Relaxed structures from a DFT study of a Si dangling bond (backed by two C and one N) near the interface of nitrided SiO2 on 4H-SiC(11-20)

They can include metastable forms and reference structures, such as a clean host or a free molecule. Learned potentials proposed many of the starting structures, and made any amorphous part.

A reaction's end (C68H5N12O61Si107, net moment 1 μB), relaxed in r2SCAN:
253
Lattice="10.6618 0 0 0 10.0772 0 0.2082 1.0451 27.3764" pbc="T T T"
H 9.312 3.241 0.311
Si 2.636 0.171 0.605
C 2.734 2.133 0.588
Si 8.008 0.379 0.729
Si 0.97 2.877 0.675
Si 9.942 5.372 0.68
Si 6.198 7.804 0.711
C 6.298 9.677 0.698
Si 6.239 2.85 0.794
Si 4.583 5.283 0.783
Si 0.931 7.84 0.782
N 7.808 2.116 0.938
N 0.877 4.63 0.857
N 6.209 4.602 0.907
N 4.623 7.034 0.908
N 10.013 7.133 0.915
N 1.001 9.609 0.856
Si 8.932 2.8 2.147
C 3.619 9.655 2.131
Si 0.079 0.237 2.188
Si 5.376 0.26 2.205
C 0.058 2.122 2.156
Si 3.585 2.744 2.219
C 3.582 4.642 2.229
C 8.926 4.694 2.153
Si 1.817 5.272 2.21
Si 7.158 5.288 2.212
C 1.875 7.154 2.228
C 7.202 7.173 2.158
Si 3.647 7.75 2.213
Si 8.982 7.793 2.189
C 8.965 9.697 2.155
C 5.345 2.143 2.261
Si 2.722 0.22 3.719
Si 8.071 0.257 3.735
C 2.696 2.119 3.742
C 8.074 2.159 3.743
Si 0.921 2.753 3.741
Si 9.82 5.292 3.744
Si 6.299 7.801 3.739
C 6.288 9.693 3.732
Si 6.28 2.768 3.77
C 0.933 4.647 3.757
C 6.282 4.662 3.769
Si 4.493 5.275 3.771
C 4.518 7.176 3.772
C 9.833 7.19 3.762
Si 0.959 7.794 3.764
C 0.942 9.685 3.751
Si 0.061 0.242 5.292
Si 5.397 0.242 5.278
C 0.051 2.135 5.288
C 5.385 2.137 5.296
Si 3.603 2.752 5.286
Si 8.939 2.764 5.29
C 3.604 4.642 5.299
C 8.939 4.654 5.286
Si 1.827 5.275 5.294
Si 7.164 5.286 5.298
C 1.843 7.172 5.297
C 7.176 7.18 5.282
Si 3.621 7.798 5.297
Si 8.95 7.805 5.294
C 3.616 9.687 5.271
C 8.945 9.694 5.281
C 2.718 2.135 6.829
C 8.049 2.141 6.833
Si 0.941 2.76 6.827
Si 6.272 2.764 6.831
C 0.942 4.648 6.832
C 6.274 4.653 6.834
Si 4.497 5.279 6.834
Si 9.83 5.283 6.826
C 4.505 7.176 6.835
C 9.836 7.178 6.829
Si 0.951 7.799 6.83
Si 6.281 7.802 6.82
C 0.948 9.688 6.834
C 6.279 9.69 6.818
Si 2.724 10.319 6.821
Si 8.056 10.324 6.823
C 5.382 2.14 8.362
C 10.715 2.136 8.367
Si 3.606 2.762 8.372
Si 8.938 2.761 8.373
C 8.939 4.65 8.366
C 3.607 4.65 8.369
Si 1.831 5.28 8.367
Si 7.165 5.285 8.367
C 1.841 7.175 8.361
C 7.172 7.178 8.353
Si 3.616 7.801 8.371
Si 8.948 7.801 8.362
C 3.611 9.691 8.365
C 8.945 9.69 8.363
Si 5.389 10.323 8.354
Si 10.721 10.319 8.377
C 2.713 2.138 9.919
C 8.044 2.139 9.915
Si 0.933 2.756 9.91
Si 6.267 2.766 9.897
C 0.939 4.646 9.903
C 6.274 4.655 9.904
Si 4.499 5.284 9.903
Si 9.825 5.277 9.906
C 4.511 7.181 9.909
C 9.841 7.173 9.895
Si 0.957 7.797 9.898
Si 6.288 7.804 9.89
C 0.948 9.687 9.928
C 6.28 9.691 9.885
Si 2.724 10.319 9.914
Si 8.057 10.322 9.904
C 10.705 2.132 11.447
C 5.383 2.151 11.428
C 3.62 4.66 11.44
Si 1.834 5.27 11.434
Si 7.152 5.289 11.442
C 1.851 7.177 11.421
C 7.18 7.185 11.42
Si 8.967 7.802 11.43
C 8.942 9.694 11.446
Si 5.4 10.326 11.416
Si 8.921 2.749 11.467
Si 3.594 2.768 11.461
C 8.925 4.643 11.451
Si 3.632 7.802 11.452
C 3.612 9.699 11.46
Si 10.719 10.311 11.48
C 2.667 2.147 13.043
C 8.02 2.129 13.045
Si 0.891 2.725 13.015
Si 6.251 2.774 12.985
C 0.931 4.629 12.981
C 6.266 4.664 13.021
Si 4.481 5.293 13.001
Si 9.845 5.286 12.962
C 4.554 7.175 13.017
C 9.889 7.174 12.962
Si 0.997 7.792 12.978
Si 6.32 7.801 12.978
C 6.294 9.695 12.955
Si 2.707 10.34 13.009
Si 8.071 10.301 13.014
C 0.952 9.68 13.082
N 2.015 7.109 14.244
N 10.575 2.008 14.329
N 5.224 2.146 14.261
N 3.492 4.629 14.317
N 7.323 7.142 14.279
Si 1.881 5.374 14.416
Si 8.937 7.82 14.441
N 9.011 9.582 14.352
Si 5.348 10.46 14.373
Si 8.991 2.768 14.542
Si 3.642 2.877 14.472
C 8.997 4.671 14.546
Si 7.241 5.382 14.469
Si 3.592 7.824 14.48
C 3.651 9.689 14.486
Si 10.599 10.333 14.566
H 3.142 10.044 15.392
O 6.353 10.121 15.58
O 0.915 5.157 15.733
H 8.411 2.275 15.81
O 6.463 4.93 15.813
O 9.642 7.112 15.753
Si 9.975 5.5 15.917
O 4.195 7.316 15.901
O 3.14 2.522 15.999
O 0.443 9.9 16.082
O 4.153 4.681 17.128
Si 5.737 5.047 17.234
Si 6.4 10.017 17.161
Si 3.33 3.322 17.415
O 9.52 5.044 17.403
Si 4.64 7.593 17.426
O 5.146 9.115 17.621
O 7.787 9.347 17.578
Si 0.532 9.984 17.714
O 6.407 1.411 17.777
O 5.837 6.561 17.776
O 0.375 1.457 18.116
O 1.895 3.585 18.079
O 6.402 3.996 18.257
O 1.962 9.46 18.262
O 3.412 7.34 18.445
O 4.212 2.501 18.51
O 10.087 9.15 18.574
Si 5.82 2.561 18.718
Si 0.937 2.668 19.009
Si 9.861 5.029 18.982
Si 8.53 9.286 19.005
O 0.41 6.071 19.282
Si 2.744 8.516 19.327
O 10.322 3.551 19.451
O 7.877 8.025 19.775
O 8.607 5.493 19.909
O 8.265 10.589 19.942
O 3.956 9.301 20.049
O 6.292 2.319 20.228
O 1.81 2.148 20.261
O 1.775 7.924 20.483
Si 0.644 6.806 20.712
Si 8.42 6.874 20.759
Si 7.202 1.198 20.962
O 9.887 7.422 21.214
Si 4.563 9.766 21.466
O 6.149 10.133 21.458
Si 2.352 1.819 21.733
O 3.747 1.026 21.824
O 1.017 5.712 21.85
O 7.449 6.647 22.021
O 8.048 1.964 22.117
O 1.175 0.939 22.438
O 4.289 8.574 22.525
O 2.661 3.149 22.606
O 9.68 4.115 22.638
O 6.997 4.233 22.917
Si 8.317 3.288 23.022
Si 0.186 5.161 23.132
Si 6.834 5.808 23.28
O 5.297 6.308 23.556
Si 4.918 7.881 23.837
O 10.188 6.377 23.944
Si 1.01 10.826 24.034
O 6.362 8.548 24.059
Si 2.319 3.387 24.174
O 1.239 4.564 24.181
O 10.116 10.747 24.412
O 1.867 9.562 24.526
O 8.55 2.797 24.558
O 7.697 6 24.647
O 1.664 2.032 24.764
O 8.873 8.291 24.982
O 7.529 10.532 25.033
O 3.591 3.732 25.096
Si 9.104 6.694 25.077
O 3.984 8.222 25.128
Si 8.864 1.34 25.166
Si 7.413 8.937 25.19
Si 2.827 9.171 25.767
H 10.701 2.658 26.641
Si 4.03 3.99 26.625
O 9.535 6.222 26.556
O 6.924 8.388 26.624
O 3.375 10.493 26.608
O 0.426 3.543 26.651
O 9.172 1.355 26.76
O 5.585 3.472 26.835
O 4.108 5.62 26.849
O 1.882 8.364 26.805
H 5.967 11.074 27.186

A reaction's end (C68H5N12O61Si107, net moment 1 μB), relaxed in r2SCAN:
253
Lattice="10.6618 0 0 0 10.0772 0 0.2082 1.0451 27.3764" pbc="T T T"
C 2.732 2.093 0.526
Si 2.635 0.161 0.591
Si 8.008 0.422 0.736
Si 9.927 5.415 0.692
Si 6.185 7.82 0.723
C 6.305 9.698 0.689
Si 6.245 2.862 0.796
N 0.848 4.7 0.824
Si 4.584 5.293 0.783
Si 0.924 7.838 0.774
N 0.992 9.608 0.844
N 7.845 2.17 0.913
Si 1.089 2.963 0.915
N 6.209 4.615 0.895
N 4.612 7.05 0.899
N 9.975 7.155 0.88
C 8.923 4.678 2.125
C 3.614 9.658 2.125
Si 0.072 0.232 2.186
Si 5.365 0.279 2.2
C 10.665 2.109 2.167
C 5.321 2.159 2.248
Si 3.515 2.776 2.204
Si 8.897 2.785 2.2
C 3.599 4.669 2.226
Si 1.819 5.24 2.213
Si 7.15 5.29 2.207
C 1.86 7.149 2.217
C 7.19 7.178 2.16
Si 3.631 7.754 2.21
Si 8.96 7.808 2.185
C 8.953 9.705 2.15
Si 2.72 0.221 3.717
Si 8.06 0.257 3.737
C 2.699 2.107 3.749
Si 0.939 2.772 3.709
Si 9.818 5.293 3.736
C 9.821 7.194 3.746
Si 6.286 7.807 3.74
C 0.937 9.685 3.744
C 6.279 9.7 3.727
C 8.05 2.159 3.759
Si 6.253 2.772 3.766
C 0.921 4.66 3.763
C 6.281 4.666 3.766
Si 4.495 5.285 3.766
C 4.509 7.184 3.769
Si 0.955 7.793 3.754
Si 5.388 0.245 5.276
Si 0.059 0.252 5.285
C 0.052 2.143 5.278
C 5.377 2.139 5.296
Si 3.597 2.752 5.282
Si 8.941 2.767 5.293
C 3.6 4.645 5.293
C 8.934 4.657 5.277
Si 1.82 5.28 5.29
Si 7.16 5.287 5.295
C 1.837 7.176 5.291
C 7.17 7.184 5.279
Si 3.615 7.8 5.296
Si 8.944 7.808 5.286
C 3.611 9.685 5.271
C 8.942 9.697 5.276
C 2.713 2.138 6.828
C 8.047 2.143 6.832
Si 0.937 2.761 6.819
Si 6.269 2.766 6.827
C 0.939 4.65 6.83
C 6.271 4.655 6.831
Si 4.493 5.28 6.829
Si 9.829 5.285 6.818
C 4.501 7.176 6.833
C 9.832 7.18 6.821
Si 0.947 7.803 6.823
Si 6.276 7.804 6.817
C 0.944 9.691 6.829
C 6.275 9.692 6.815
Si 2.719 10.322 6.817
Si 8.052 10.326 6.82
C 5.379 2.142 8.359
C 10.712 2.138 8.364
Si 3.601 2.763 8.368
Si 8.936 2.763 8.37
C 3.604 4.652 8.367
C 8.937 4.652 8.361
Si 1.828 5.281 8.363
Si 7.162 5.286 8.362
C 1.837 7.177 8.357
C 7.169 7.18 8.35
Si 3.612 7.803 8.367
Si 8.945 7.802 8.356
C 3.608 9.693 8.362
C 8.942 9.691 8.36
Si 5.385 10.325 8.351
Si 10.719 10.322 8.372
C 2.711 2.139 9.917
C 8.042 2.14 9.913
Si 0.931 2.758 9.905
Si 6.265 2.767 9.893
C 0.937 4.647 9.901
C 6.272 4.656 9.901
Si 4.497 5.285 9.898
Si 9.823 5.279 9.9
C 4.509 7.182 9.906
C 9.838 7.174 9.89
Si 0.955 7.798 9.892
Si 6.285 7.805 9.886
C 0.946 9.688 9.924
C 6.277 9.693 9.882
Si 2.722 10.32 9.91
Si 8.055 10.323 9.9
C 10.704 2.133 11.445
C 5.381 2.151 11.426
C 8.923 4.644 11.448
C 3.618 4.66 11.438
Si 1.832 5.271 11.43
Si 7.15 5.29 11.438
C 1.849 7.178 11.417
C 7.178 7.186 11.417
Si 3.63 7.803 11.449
Si 8.965 7.803 11.425
C 8.94 9.695 11.443
Si 5.398 10.327 11.413
Si 8.919 2.75 11.463
Si 3.592 2.768 11.457
C 3.611 9.7 11.458
Si 10.718 10.312 11.476
C 2.666 2.147 13.041
C 8.019 2.129 13.043
Si 0.89 2.725 13.012
Si 6.25 2.774 12.981
C 0.931 4.629 12.979
C 6.265 4.664 13.018
Si 4.481 5.293 12.998
Si 9.844 5.286 12.957
C 4.553 7.175 13.016
C 9.888 7.174 12.959
Si 0.996 7.792 12.973
Si 6.319 7.801 12.975
C 6.293 9.696 12.953
Si 2.706 10.34 13.006
Si 8.07 10.302 13.011
C 0.951 9.68 13.079
N 2.014 7.109 14.242
N 10.575 2.007 14.329
N 5.224 2.146 14.26
N 3.492 4.629 14.316
N 7.322 7.142 14.277
Si 1.881 5.373 14.412
Si 8.936 7.82 14.437
N 9.01 9.582 14.351
Si 5.347 10.459 14.37
Si 8.991 2.768 14.538
Si 3.642 2.876 14.468
C 8.997 4.671 14.545
Si 7.241 5.382 14.463
Si 3.59 7.824 14.478
C 3.65 9.689 14.484
Si 10.599 10.332 14.561
H 3.14 10.045 15.39
O 6.349 10.119 15.582
O 0.918 5.157 15.732
H 8.411 2.276 15.808
O 6.462 4.931 15.809
O 9.642 7.112 15.751
Si 9.977 5.501 15.912
O 4.188 7.319 15.905
O 3.143 2.521 15.998
O 0.445 9.896 16.079
O 4.155 4.681 17.132
Si 5.739 5.047 17.229
Si 6.4 10.012 17.161
Si 3.336 3.318 17.413
O 9.533 5.048 17.405
Si 4.641 7.593 17.427
O 5.143 9.115 17.628
O 7.782 9.329 17.58
Si 0.534 9.974 17.709
O 6.421 1.404 17.783
O 5.84 6.561 17.773
O 0.379 1.446 18.12
O 1.902 3.576 18.085
O 6.408 3.995 18.252
O 1.963 9.451 18.264
O 4.221 2.497 18.507
O 3.422 7.337 18.458
O 10.089 9.139 18.569
Si 5.829 2.561 18.713
Si 0.943 2.657 19.009
Si 9.872 5.019 18.981
Si 8.533 9.274 19
O 0.429 6.051 19.299
Si 2.749 8.515 19.332
O 10.326 3.54 19.451
O 7.892 8.018 19.789
O 8.618 5.484 19.908
O 8.269 10.581 19.935
O 3.95 9.31 20.062
O 6.305 2.324 20.225
O 1.812 2.138 20.267
O 1.784 7.919 20.492
Si 0.662 6.793 20.723
Si 8.435 6.861 20.763
Si 7.208 1.195 20.951
O 9.902 7.398 21.23
Si 4.565 9.772 21.476
O 6.151 10.14 21.457
Si 2.35 1.82 21.74
O 3.746 1.03 21.846
O 1.049 5.711 21.875
O 7.468 6.627 22.03
O 8.063 1.948 22.111
O 1.173 0.956 22.46
O 4.314 8.578 22.537
O 2.643 3.158 22.612
O 9.688 4.114 22.615
O 7.01 4.211 22.922
Si 8.335 3.273 23.006
Si 0.191 5.151 23.129
Si 6.842 5.788 23.279
O 5.312 6.301 23.551
Si 4.942 7.875 23.845
O 10.185 6.355 23.955
O 6.393 8.535 24.075
Si 1.036 10.821 24.056
Si 2.323 3.382 24.183
O 1.198 4.531 24.222
O 10.146 10.7 24.444
O 8.608 2.782 24.54
O 1.916 9.562 24.507
O 7.698 5.968 24.656
O 1.659 2.042 24.8
O 3.603 3.753 25.075
Si 9.102 6.651 25.094
O 4 8.193 25.133
O 8.891 8.246 25.063
O 7.577 10.511 25.071
Si 8.903 1.328 25.175
Si 7.43 8.916 25.224
Si 2.842 9.146 25.77
H 10.39 4.398 26.45
O 9.567 6.061 26.549
Si 4.044 3.986 26.617
O 6.915 8.377 26.643
O 3.386 10.46 26.608
O 9.213 1.444 26.767
H 10.35 2.837 26.822
O 5.602 3.481 26.823
O 0.263 3.64 26.775
O 1.856 8.358 26.783
O 4.104 5.616 26.852
H 5.965 11.091 27.181

A reaction's end (C68H5N12O61Si107, net moment 1 μB), relaxed in r2SCAN:
253
Lattice="10.6618 0 0 0 10.0772 0 0.2082 1.0451 27.3764" pbc="T T T"
Si 2.637 0.181 0.607
C 2.723 2.142 0.585
Si 8.016 0.408 0.727
Si 0.957 2.89 0.69
Si 9.955 5.399 0.693
Si 6.202 7.81 0.718
C 6.31 9.687 0.699
Si 6.268 2.858 0.791
Si 4.59 5.289 0.785
Si 0.94 7.853 0.788
N 7.855 2.153 0.922
N 0.882 4.644 0.866
N 6.215 4.609 0.907
N 4.625 7.041 0.917
N 10.02 7.15 0.924
N 1.004 9.619 0.863
C 8.94 4.674 2.133
C 3.624 9.664 2.134
Si 0.082 0.246 2.194
Si 5.382 0.266 2.204
C 0.05 2.134 2.169
Si 3.59 2.75 2.217
Si 8.917 2.785 2.189
C 3.588 4.647 2.231
Si 1.826 5.281 2.215
Si 7.169 5.289 2.206
C 1.88 7.162 2.233
C 7.209 7.177 2.163
Si 3.651 7.758 2.219
Si 8.984 7.807 2.194
C 8.967 9.71 2.158
C 5.353 2.149 2.256
Si 2.726 0.225 3.721
Si 8.072 0.257 3.74
C 2.7 2.124 3.742
Si 0.924 2.76 3.748
Si 9.826 5.29 3.737
Si 6.303 7.804 3.742
C 6.291 9.696 3.734
C 8.068 2.158 3.761
Si 6.276 2.773 3.773
C 0.94 4.653 3.761
C 6.289 4.666 3.768
Si 4.499 5.281 3.772
C 4.522 7.182 3.777
C 9.834 7.191 3.763
Si 0.962 7.798 3.768
C 0.945 9.691 3.755
Si 0.064 0.246 5.296
Si 5.398 0.245 5.28
C 0.053 2.14 5.294
C 5.385 2.14 5.298
Si 3.605 2.757 5.287
Si 8.942 2.768 5.301
C 3.608 4.647 5.3
C 8.943 4.657 5.284
Si 1.831 5.28 5.297
Si 7.168 5.289 5.299
C 1.846 7.176 5.3
C 7.179 7.184 5.286
Si 3.624 7.803 5.301
Si 8.953 7.807 5.297
C 3.619 9.691 5.274
C 8.948 9.696 5.284
C 2.719 2.139 6.831
C 8.051 2.143 6.838
Si 0.943 2.763 6.832
Si 6.273 2.767 6.833
C 0.945 4.652 6.835
C 6.277 4.656 6.835
Si 4.5 5.283 6.835
Si 9.833 5.287 6.827
C 4.507 7.179 6.838
C 9.839 7.181 6.832
Si 0.954 7.803 6.833
Si 6.284 7.805 6.823
C 0.951 9.691 6.837
C 6.281 9.693 6.82
Si 2.726 10.323 6.823
Si 8.058 10.326 6.826
C 5.383 2.143 8.363
C 10.716 2.139 8.37
Si 3.607 2.765 8.374
Si 8.939 2.764 8.377
C 3.609 4.654 8.37
C 8.942 4.653 8.366
Si 1.833 5.284 8.37
Si 7.167 5.288 8.368
C 1.843 7.178 8.364
C 7.174 7.181 8.355
Si 3.618 7.805 8.373
Si 8.95 7.803 8.365
C 3.613 9.694 8.367
C 8.947 9.693 8.366
Si 5.391 10.326 8.356
Si 10.723 10.323 8.38
C 2.714 2.14 9.919
C 8.045 2.141 9.917
Si 0.934 2.759 9.912
Si 6.268 2.769 9.898
C 0.941 4.648 9.905
C 6.276 4.657 9.905
Si 4.501 5.287 9.904
Si 9.826 5.28 9.907
C 4.513 7.183 9.911
C 9.842 7.176 9.897
Si 0.958 7.8 9.9
Si 6.29 7.806 9.892
C 0.95 9.689 9.93
C 6.281 9.694 9.885
Si 2.726 10.322 9.915
Si 8.059 10.324 9.906
C 10.705 2.134 11.448
C 5.383 2.153 11.429
C 3.621 4.662 11.441
Si 1.835 5.273 11.436
Si 7.153 5.291 11.443
C 1.852 7.18 11.422
C 7.181 7.187 11.422
Si 8.967 7.805 11.432
C 8.942 9.696 11.447
Si 5.401 10.328 11.416
Si 3.594 2.77 11.461
Si 8.921 2.751 11.469
C 8.926 4.646 11.451
Si 3.633 7.804 11.454
C 3.613 9.701 11.461
Si 10.72 10.314 11.482
C 2.666 2.149 13.041
C 8.02 2.131 13.047
Si 0.891 2.727 13.017
Si 6.251 2.776 12.986
C 0.932 4.63 12.982
C 6.266 4.666 13.021
Si 4.482 5.295 13.002
Si 9.845 5.288 12.963
C 4.555 7.177 13.018
C 9.89 7.175 12.964
Si 0.997 7.793 12.979
Si 6.321 7.803 12.98
C 6.294 9.697 12.953
Si 2.706 10.342 13.009
Si 8.071 10.303 13.016
C 0.952 9.682 13.082
N 2.015 7.111 14.246
N 10.575 2.01 14.33
N 5.223 2.147 14.262
N 3.492 4.63 14.316
N 7.323 7.143 14.281
Si 1.881 5.375 14.418
Si 8.937 7.822 14.444
N 9.011 9.584 14.353
Si 5.345 10.46 14.37
Si 8.991 2.77 14.543
Si 3.641 2.878 14.47
C 8.997 4.672 14.547
Si 7.24 5.383 14.47
Si 3.591 7.825 14.482
C 3.65 9.691 14.486
Si 10.6 10.334 14.568
H 3.141 10.046 15.392
O 6.349 10.11 15.575
O 0.915 5.158 15.735
H 8.411 2.276 15.811
O 6.459 4.929 15.811
O 9.642 7.113 15.755
Si 9.974 5.5 15.919
O 4.193 7.317 15.903
O 3.129 2.522 15.992
O 0.446 9.901 16.082
O 4.147 4.677 17.126
Si 5.731 5.042 17.231
Si 6.399 10.009 17.155
Si 3.322 3.318 17.409
O 9.518 5.04 17.403
Si 4.638 7.59 17.429
O 5.145 9.111 17.625
O 7.786 9.332 17.562
Si 0.532 9.976 17.716
O 6.411 1.406 17.763
O 5.834 6.555 17.776
O 0.377 1.446 18.127
O 1.89 3.579 18.079
O 6.396 3.987 18.252
O 1.961 9.449 18.263
O 3.412 7.332 18.448
O 4.207 2.487 18.493
O 10.084 9.137 18.565
Si 5.814 2.551 18.704
Si 0.937 2.663 19.015
Si 9.858 5.02 18.982
Si 8.526 9.269 18.99
O 0.407 6.064 19.28
Si 2.741 8.507 19.332
O 10.318 3.543 19.45
O 7.871 8.009 19.761
O 8.605 5.481 19.91
O 8.253 10.574 19.92
O 3.95 9.293 20.055
O 6.275 2.302 20.215
O 1.812 2.153 20.27
O 1.772 7.912 20.486
Si 0.637 6.796 20.713
Si 8.414 6.866 20.754
Si 7.195 1.186 20.942
O 9.88 7.419 21.206
Si 4.56 9.761 21.47
O 6.147 10.124 21.456
Si 2.352 1.821 21.742
O 3.745 1.024 21.826
O 1.003 5.699 21.849
O 7.44 6.643 22.014
O 8.056 1.963 22.074
O 1.173 0.949 22.45
O 4.287 8.573 22.532
O 2.662 3.146 22.621
O 9.684 4.099 22.655
O 6.998 4.228 22.9
Si 8.309 3.272 23.001
Si 0.18 5.164 23.145
Si 6.826 5.801 23.272
O 5.284 6.294 23.546
Si 4.915 7.869 23.839
O 10.192 6.409 23.927
Si 1.004 10.837 24.046
O 6.367 8.514 24.063
Si 2.314 3.395 24.184
O 1.259 4.595 24.191
O 10.11 10.714 24.411
O 8.491 2.728 24.522
O 1.885 9.589 24.532
O 7.679 5.996 24.644
O 1.619 2.062 24.782
O 8.874 8.249 25.016
O 3.594 3.722 25.104
Si 9.107 6.644 25.089
O 3.985 8.22 25.132
O 7.524 10.484 25.056
Si 8.852 1.297 25.16
Si 7.414 8.889 25.204
H 9.586 4.432 25.283
Si 2.837 9.18 25.772
Si 4.038 3.994 26.629
O 9.516 6.219 26.597
O 6.907 8.361 26.637
O 3.383 10.502 26.614
H 10.494 2.749 26.741
O 0.294 3.599 26.74
O 9.172 1.362 26.752
O 5.594 3.476 26.842
O 1.886 8.377 26.809
O 4.115 5.624 26.851
H 5.974 11.078 27.188
